Relaxed structures from a DFT study of GaAs (F-43m); in uniaxial strain normal to (110)

They can include metastable forms, forms that only their symmetry keeps from distorting, and reference structures, such as a clean host or a free molecule. Many lattices were held, and may come from another functional.

The crystal (GaAs), relaxed in r2SCAN with its uniaxial tensile strain held at 1.2% and no other strain:
{"group": "Imm2", "cell": {"a": 4.009, "b": 4.057, "c": 5.67}, "sites": [["As", "2a", 0, 0, 0.7508], ["Ga", "2b", 0, 0.5, 0.9992]]}

The crystal (GaAs), relaxed in r2SCAN with its uniaxial tensile strain held at 3% and no other strain:
{"group": "Imm2", "cell": {"a": 4.009, "b": 4.13, "c": 5.67}, "sites": [["As", "2b", 0, 0.5, 0.7518], ["Ga", "2a", 0, 0, 0.9982]]}

The crystal (GaAs), relaxed in r2SCAN with its uniaxial tensile strain held at 6% and no other strain:
{"group": "Imm2", "cell": {"a": 4.009, "b": 4.25, "c": 5.67}, "sites": [["As", "2a", 0, 0, 0.7531], ["Ga", "2b", 0, 0.5, 0.9969]]}

The crystal (GaAs), relaxed in r2SCAN with its uniaxial tensile strain held at 9% and no other strain:
{"group": "Imm2", "cell": {"a": 4.009, "b": 4.37, "c": 5.67}, "sites": [["As", "2b", 0, 0.5, 0.7542], ["Ga", "2a", 0, 0, 0.9958]]}

The crystal (GaAs), relaxed in r2SCAN with its uniaxial tensile strain held at 12% and no other strain:
{"group": "Imm2", "cell": {"a": 4.009, "b": 4.49, "c": 5.67}, "sites": [["As", "2a", 0, 0, 0.7548], ["Ga", "2b", 0, 0.5, 0.9952]]}

The crystal (GaAs), relaxed in r2SCAN with its uniaxial tensile strain held at 15% and no other strain:
{"group": "Imm2", "cell": {"a": 4.009, "b": 4.611, "c": 5.67}, "sites": [["As", "2b", 0, 0.5, 0.7552], ["Ga", "2a", 0, 0, 0.9948]]}

The crystal (GaAs), relaxed in r2SCAN with its uniaxial tensile strain held at 18% and no other strain:
{"group": "Imm2", "cell": {"a": 4.009, "b": 4.731, "c": 5.67}, "sites": [["As", "2a", 0, 0, 0.7556], ["Ga", "2b", 0, 0.5, 0.9944]]}

The crystal (GaAs), relaxed in r2SCAN with its uniaxial tensile strain held at 21% and no other strain:
{"group": "Imm2", "cell": {"a": 4.009, "b": 4.851, "c": 5.67}, "sites": [["As", "2a", 0, 0, 0.7555], ["Ga", "2b", 0, 0.5, 0.9945]]}

The crystal (GaAs), relaxed in r2SCAN with its uniaxial tensile strain held at 27% and no other strain:
{"group": "Imm2", "cell": {"a": 4.009, "b": 5.092, "c": 5.67}, "sites": [["As", "2a", 0, 0, 0.7541], ["Ga", "2b", 0, 0.5, 0.9959]]}

The crystal (GaAs), relaxed in r2SCAN with its uniaxial tensile strain held at 30% and no other strain:
{"group": "Imm2", "cell": {"a": 4.009, "b": 5.212, "c": 5.67}, "sites": [["As", "2b", 0, 0.5, 0.7525], ["Ga", "2a", 0, 0, 0.9975]]}

The crystal (GaAs), relaxed in r2SCAN with its uniaxial tensile strain held at 24% and no other strain:
{"group": "Imm2", "cell": {"a": 4.009, "b": 4.972, "c": 5.67}, "sites": [["As", "2b", 0, 0.5, 0.7544], ["Ga", "2a", 0, 0, 0.9956]]}

The crystal (GaAs), relaxed in PBEsol with its uniaxial tensile strain held at 1.2% and no other strain:
{"group": "Imm2", "cell": {"a": 4.003, "b": 4.051, "c": 5.662}, "sites": [["As", "2a", 0, 0, 0.7508], ["Ga", "2b", 0, 0.5, 0.9992]]}

The crystal (GaAs), relaxed in PBEsol with its uniaxial tensile strain held at 3% and no other strain:
{"group": "Imm2", "cell": {"a": 4.003, "b": 4.123, "c": 5.662}, "sites": [["As", "2b", 0, 0.5, 0.752], ["Ga", "2a", 0, 0, 0.998]]}

The crystal (GaAs), relaxed in PBEsol with its uniaxial tensile strain held at 6% and no other strain:
{"group": "Imm2", "cell": {"a": 4.003, "b": 4.244, "c": 5.662}, "sites": [["As", "2a", 0, 0, 0.7535], ["Ga", "2b", 0, 0.5, 0.9965]]}

The crystal (GaAs), relaxed in PBEsol with its uniaxial tensile strain held at 9% and no other strain:
{"group": "Imm2", "cell": {"a": 4.003, "b": 4.364, "c": 5.662}, "sites": [["As", "2b", 0, 0.5, 0.7546], ["Ga", "2a", 0, 0, 0.9954]]}

The crystal (GaAs), relaxed in PBEsol with its uniaxial tensile strain held at 12% and no other strain:
{"group": "Imm2", "cell": {"a": 4.003, "b": 4.484, "c": 5.662}, "sites": [["As", "2a", 0, 0, 0.7554], ["Ga", "2b", 0, 0.5, 0.9946]]}

The crystal (GaAs), relaxed in PBEsol with its uniaxial tensile strain held at 15% and no other strain:
{"group": "Imm2", "cell": {"a": 4.003, "b": 4.604, "c": 5.662}, "sites": [["As", "2b", 0, 0.5, 0.756], ["Ga", "2a", 0, 0, 0.994]]}

The crystal (GaAs), relaxed in PBEsol with its uniaxial tensile strain held at 18% and no other strain:
{"group": "Imm2", "cell": {"a": 4.003, "b": 4.724, "c": 5.662}, "sites": [["As", "2a", 0, 0, 0.7564], ["Ga", "2b", 0, 0.5, 0.9936]]}

The crystal (GaAs), relaxed in PBEsol with its uniaxial tensile strain held at 21% and no other strain:
{"group": "Imm2", "cell": {"a": 4.003, "b": 4.844, "c": 5.662}, "sites": [["As", "2b", 0, 0.5, 0.7566], ["Ga", "2a", 0, 0, 0.9934]]}

The crystal (GaAs), relaxed in PBEsol with its uniaxial tensile strain held at 30% and no other strain:
{"group": "Imm2", "cell": {"a": 4.003, "b": 5.204, "c": 5.662}, "sites": [["As", "2a", 0, 0, 0.7541], ["Ga", "2b", 0, 0.5, 0.9959]]}

The crystal (GaAs), relaxed in PBEsol with its uniaxial tensile strain held at 24% and no other strain:
{"group": "Imm2", "cell": {"a": 4.003, "b": 4.964, "c": 5.662}, "sites": [["As", "2a", 0, 0, 0.7559], ["Ga", "2b", 0, 0.5, 0.9941]]}

The crystal (GaAs), relaxed in PBEsol with its uniaxial tensile strain held at 27% and no other strain:
{"group": "Imm2", "cell": {"a": 4.003, "b": 5.084, "c": 5.662}, "sites": [["As", "2b", 0, 0.5, 0.7551], ["Ga", "2a", 0, 0, 0.9949]]}

The crystal (GaAs), relaxed in RPBE with its uniaxial tensile strain held at 1.2% and no other strain:
{"group": "Imm2", "cell": {"a": 4.105, "b": 4.154, "c": 5.805}, "sites": [["As", "2b", 0, 0.5, 0.7507], ["Ga", "2a", 0, 0, 0.9993]]}

The crystal (GaAs), relaxed in RPBE with its uniaxial tensile strain held at 3% and no other strain:
{"group": "Imm2", "cell": {"a": 4.105, "b": 4.228, "c": 5.805}, "sites": [["As", "2a", 0, 0, 0.7516], ["Ga", "2b", 0, 0.5, 0.9984]]}

The crystal (GaAs), relaxed in RPBE with its uniaxial tensile strain held at 6% and no other strain:
{"group": "Imm2", "cell": {"a": 4.105, "b": 4.351, "c": 5.805}, "sites": [["As", "2a", 0, 0, 0.7529], ["Ga", "2b", 0, 0.5, 0.9971]]}

The crystal (GaAs), relaxed in RPBE with its uniaxial tensile strain held at 9% and no other strain:
{"group": "Imm2", "cell": {"a": 4.105, "b": 4.474, "c": 5.805}, "sites": [["As", "2b", 0, 0.5, 0.7536], ["Ga", "2a", 0, 0, 0.9964]]}

The crystal (GaAs), relaxed in RPBE with its uniaxial tensile strain held at 12% and no other strain:
{"group": "Imm2", "cell": {"a": 4.105, "b": 4.598, "c": 5.805}, "sites": [["As", "2b", 0, 0.5, 0.7542], ["Ga", "2a", 0, 0, 0.9958]]}

The crystal (GaAs), relaxed in RPBE with its uniaxial tensile strain held at 15% and no other strain:
{"group": "Imm2", "cell": {"a": 4.105, "b": 4.721, "c": 5.805}, "sites": [["As", "2b", 0, 0.5, 0.7548], ["Ga", "2a", 0, 0, 0.9952]]}

The crystal (GaAs), relaxed in RPBE with its uniaxial tensile strain held at 18% and no other strain:
{"group": "Imm2", "cell": {"a": 4.105, "b": 4.844, "c": 5.805}, "sites": [["As", "2b", 0, 0.5, 0.7549], ["Ga", "2a", 0, 0, 0.9951]]}

The crystal (GaAs), relaxed in RPBE with its uniaxial tensile strain held at 21% and no other strain:
{"group": "Imm2", "cell": {"a": 4.105, "b": 4.967, "c": 5.805}, "sites": [["As", "2b", 0, 0.5, 0.7542], ["Ga", "2a", 0, 0, 0.9958]]}

The crystal (GaAs), relaxed in RPBE with its uniaxial tensile strain held at 27% and no other strain:
{"group": "Imm2", "cell": {"a": 4.105, "b": 5.213, "c": 5.805}, "sites": [["As", "2a", 0, 0, 0.7522], ["Ga", "2b", 0, 0.5, 0.9978]]}

The crystal (GaAs), relaxed in RPBE with its uniaxial tensile strain held at 30% and no other strain:
{"group": "Imm2", "cell": {"a": 4.105, "b": 5.336, "c": 5.805}, "sites": [["As", "2a", 0, 0, 0.7509], ["Ga", "2b", 0, 0.5, 0.9991]]}

The crystal (GaAs), relaxed in RPBE with its uniaxial tensile strain held at 24% and no other strain:
{"group": "Imm2", "cell": {"a": 4.105, "b": 5.09, "c": 5.805}, "sites": [["As", "2b", 0, 0.5, 0.7532], ["Ga", "2a", 0, 0, 0.9968]]}
